Relaxed surfaces of YFeSiGe (Cmcm)

Miller indices refer to the conventional cell with roughly a = 4.0 Å, b = 17.9 Å, c = 4.0 Å. A slab's termination, or an adsorbate's site, needn't be the most stable one. Unless it was free, the lattice is the bulk crystal's, which may come from another functional.

A (150) slab (20 Fe, 20 Ge, 20 Si and 20 Y atoms), relaxed in r2SCAN:
80
Lattice="4.0085 0 0 0 26.5246 0 0 0 27.1494" pbc="T T F"
Si 3.006 0.986 7.72
Si 3.006 14.248 7.72
Ge 1.002 6.148 7.777
Ge 1.002 19.41 7.777
Fe 1.002 8.481 8.157
Fe 1.002 21.743 8.157
Y 3.006 4.105 8.301
Y 3.006 17.367 8.301
Y 1.002 12.12 8.432
Y 1.002 25.382 8.432
Ge 3.006 9.799 8.464
Ge 3.006 23.061 8.464
Si 1.002 1.911 8.552
Si 1.002 15.173 8.552
Fe 3.006 7.234 8.984
Fe 3.006 20.497 8.984
Fe 1.002 5.917 10.263
Fe 1.002 19.179 10.263
Ge 1.002 3.432 10.493
Si 3.006 11.329 10.48
Ge 1.002 16.694 10.493
Si 3.006 24.592 10.48
Y 3.006 1.146 10.896
Y 3.006 14.409 10.896
Y 1.002 9.136 10.968
Y 1.002 22.398 10.968
Ge 3.006 6.799 11.375
Si 1.002 12.185 11.351
Ge 3.006 20.062 11.375
Si 1.002 25.448 11.351
Fe 3.006 4.365 11.582
Fe 3.006 17.628 11.582
Fe 1.002 2.957 12.913
Fe 1.002 16.219 12.913
Si 3.006 8.432 13.147
Si 3.006 21.694 13.147
Ge 1.002 0.527 13.168
Ge 1.002 13.789 13.168
Y 3.006 11.475 13.534
Y 3.006 24.737 13.534
Y 1.002 6.198 13.615
Y 1.002 19.46 13.615
Ge 3.006 3.883 13.982
Si 1.002 9.241 14.002
Ge 3.006 17.146 13.982
Si 1.002 22.504 14.002
Fe 3.006 1.454 14.237
Fe 3.006 14.716 14.237
Fe 1.002 0.045 15.568
Fe 1.002 13.307 15.568
Si 3.006 5.488 15.798
Ge 1.002 10.873 15.775
Si 3.006 18.75 15.798
Ge 1.002 24.136 15.775
Y 3.006 8.537 16.181
Y 3.006 21.799 16.181
Y 1.002 3.264 16.253
Y 1.002 16.526 16.253
Ge 3.006 0.979 16.656
Si 1.002 6.343 16.669
Ge 3.006 14.241 16.656
Si 1.002 19.606 16.669
Fe 3.006 11.756 16.887
Fe 3.006 25.018 16.887
Fe 1.002 10.438 18.165
Fe 1.002 23.701 18.165
Si 3.006 2.5 18.598
Si 3.006 15.762 18.598
Y 3.006 5.553 18.717
Ge 1.002 7.874 18.686
Y 3.006 18.815 18.717
Ge 1.002 21.136 18.686
Y 1.002 0.306 18.849
Y 1.002 13.568 18.849
Fe 3.006 9.192 18.992
Fe 3.006 22.454 18.992
Si 1.002 3.424 19.43
Ge 3.006 11.525 19.372
Si 1.002 16.687 19.43
Ge 3.006 24.787 19.372

A (010) slab (8 Fe, 8 Ge, 8 Si and 8 Y atoms, net moment 0.7 μB), relaxed in r2SCAN with the first 14 atoms held:
32
Lattice="4.0085 0 0 0 7.9127 0 0 0 31.8291" pbc="T T F"
Y 3.006 0 13.031
Y 3.006 3.956 13.031
Si 1.002 1.978 14.172
Si 1.002 5.935 14.172
Si 3.006 1.978 15.344
Si 3.006 5.935 15.344
Y 1.002 0 16.485
Y 1.002 3.956 16.485
Ge 3.006 1.978 17.748
Ge 3.006 5.935 17.748
Fe 3.006 0 19.183
Fe 1.002 1.978 19.168
Fe 3.006 3.956 19.183
Fe 1.002 5.935 19.168
Y 1.002 1.978 8.008
Y 1.002 5.935 8.006
Ge 3.006 0.001 8.687
Ge 3.006 3.956 8.687
Fe 1.002 0 10.313
Fe 3.006 1.978 10.327
Fe 1.002 3.957 10.313
Fe 3.006 5.935 10.324
Ge 1.002 1.978 11.764
Ge 1.002 5.935 11.764
Ge 1.002 3.984 20.657
Ge 1.002 7.885 20.657
Y 3.006 1.978 21.583
Y 3.006 5.935 22.03
Si 1.002 0.041 23.145
Si 1.002 3.915 23.145
Si 3.006 0.754 24.268
Si 3.006 3.202 24.268

A (061) slab (20 Fe, 20 Ge, 20 Si and 20 Y atoms), relaxed in r2SCAN:
80
Lattice="3.9564 0 0 0 29.8445 0 0 0 25.992" pbc="T T F"
Ge 1.978 2.631 7.599
Ge 0 17.553 7.599
Y 0 4.766 7.954
Si 1.978 6.975 8.007
Y 1.978 19.689 7.954
Si 0 21.897 8.007
Fe 1.978 0.312 8.118
Fe 0 15.234 8.118
Si 1.978 9.338 8.237
Si 0 24.26 8.237
Ge 1.978 13.905 8.555
Ge 0 28.827 8.555
Y 0 11.548 8.704
Y 1.978 26.47 8.704
Fe 0 1.605 8.889
Fe 1.978 16.527 8.889
Ge 1.978 5.607 10.049
Ge 0 20.53 10.049
Fe 1.978 3.099 10.055
Fe 0 18.021 10.055
Y 0 7.912 10.184
Y 1.978 22.835 10.184
Si 1.978 10.162 10.444
Si 0 25.085 10.444
Si 1.978 12.525 10.662
Si 0 27.447 10.662
Y 0 14.8 11.008
Y 1.978 29.723 11.008
Ge 0 2.256 11.236
Ge 1.978 17.178 11.236
Fe 0 4.708 11.253
Fe 1.978 19.63 11.253
Fe 1.978 6.276 12.399
Ge 1.978 8.731 12.397
Fe 0 21.199 12.399
Ge 0 23.653 12.397
Y 0 11.1 12.577
Y 1.978 26.022 12.577
Si 1.978 13.372 12.842
Si 0 28.295 12.842
Si 0 0.779 13.15
Si 1.978 15.701 13.15
Y 1.978 3.051 13.415
Y 0 17.974 13.415
Ge 0 5.421 13.595
Fe 0 7.875 13.593
Ge 1.978 20.343 13.595
Fe 1.978 22.797 13.593
Fe 1.978 9.444 14.739
Fe 0 24.366 14.739
Ge 1.978 11.895 14.756
Ge 0 26.817 14.756
Y 0 14.273 14.984
Y 1.978 29.196 14.984
Si 0 1.627 15.33
Si 1.978 16.549 15.33
Si 0 3.989 15.548
Si 1.978 18.911 15.548
Y 1.978 6.239 15.808
Y 0 21.161 15.808
Ge 0 8.544 15.943
Fe 0 11.052 15.937
Ge 1.978 23.466 15.943
Fe 1.978 25.975 15.937
Fe 1.978 12.547 17.103
Fe 0 27.469 17.103
Y 1.978 2.603 17.288
Y 0 17.526 17.288
Ge 0 0.247 17.437
Ge 1.978 15.169 17.437
Si 0 4.814 17.755
Si 1.978 19.736 17.755
Fe 0 13.84 17.873
Fe 1.978 28.762 17.873
Si 0 7.177 17.985
Y 1.978 9.385 18.038
Si 1.978 22.099 17.985
Y 0 24.307 18.038
Ge 0 11.521 18.393
Ge 1.978 26.443 18.393

A (170) slab (24 Fe, 24 Ge, 24 Si and 24 Y atoms, net moment 0.3 μB), relaxed in r2SCAN with the first 40 atoms held:
96
Lattice="4.0085 0 0 0 32.8516 0 0 0 30.2984" pbc="T T F"
Fe 3.006 7.375 13.104
Si 3.006 14.443 13.148
Fe 3.006 23.801 13.104
Si 3.006 30.869 13.148
Ge 3.006 9.814 13.249
Ge 3.006 26.24 13.249
Y 1.002 12.162 13.25
Y 1.002 28.587 13.25
Y 3.006 0.929 14.034
Ge 1.002 3.276 14.035
Y 3.006 17.355 14.034
Ge 1.002 19.702 14.035
Si 1.002 15.073 14.136
Si 1.002 31.499 14.136
Fe 1.002 5.715 14.18
Fe 1.002 22.141 14.18
Fe 3.006 4.04 15.232
Fe 3.006 20.466 15.232
Si 3.006 11.108 15.276
Si 3.006 27.533 15.276
Ge 3.006 6.479 15.377
Y 1.002 8.826 15.378
Ge 3.006 22.905 15.377
Y 1.002 25.252 15.378
Y 3.006 14.019 16.162
Ge 1.002 16.367 16.163
Y 3.006 30.445 16.162
Ge 1.002 32.792 16.163
Fe 1.002 2.38 16.309
Si 1.002 11.738 16.264
Fe 1.002 18.806 16.309
Si 1.002 28.164 16.264
Fe 3.006 0.704 17.36
Si 3.006 7.772 17.404
Fe 3.006 17.13 17.36
Si 3.006 24.198 17.404
Ge 3.006 3.144 17.505
Y 1.002 5.491 17.506
Ge 3.006 19.57 17.505
Y 1.002 21.917 17.506
Ge 1.002 29.51 7.459
Y 3.006 27.537 7.9
Fe 1.002 31.722 8.273
Ge 3.006 0.135 8.746
Si 3.006 4.651 8.736
Fe 3.006 30.39 8.862
Y 1.002 2.427 9.101
Ge 1.002 9.738 9.632
Ge 1.002 26.302 9.63
Si 1.002 5.418 9.718
Y 3.006 7.629 9.82
Fe 1.002 28.881 9.91
Y 3.006 24.235 10.103
Fe 1.002 11.996 10.368
Ge 3.006 13.242 10.9
Si 3.006 17.754 10.877
Si 3.006 1.311 10.996
Fe 3.006 10.627 10.973
Fe 3.006 27.128 10.976
Ge 3.006 29.553 11.146
Y 1.002 31.934 11.135
Y 1.002 15.529 11.238
Ge 1.002 22.895 11.74
Y 3.006 4.281 11.903
Ge 1.002 6.611 11.881
Si 1.002 18.522 11.865
Si 1.002 2.009 11.989
Fe 1.002 9.101 12.039
Y 3.006 20.733 12.044
Fe 1.002 25.442 12.067
Y 3.006 10.663 18.178
Y 3.006 27.118 18.285
Ge 1.002 29.492 18.274
Fe 1.002 15.573 18.436
Si 1.002 24.883 18.426
Fe 1.002 31.911 18.44
Si 1.002 8.416 18.513
Ge 1.002 12.955 18.508
Fe 3.006 14.202 19.036
Y 1.002 1.99 19.389
Fe 3.006 30.149 19.529
Si 3.006 4.473 19.621
Y 1.002 18.574 19.588
Si 3.006 20.781 19.679
Ge 3.006 32.643 19.67
Ge 3.006 16.466 19.759
Y 3.006 23.773 20.306
Fe 1.002 28.703 20.576
Si 1.002 21.55 20.667
Ge 1.002 26.089 20.671
Si 1.002 4.487 20.962
Fe 3.006 27.37 21.177
Y 1.002 31.739 21.746
Si 3.006 1.15 21.836
Ge 3.006 29.61 21.956
Si 1.002 2.422 22.284
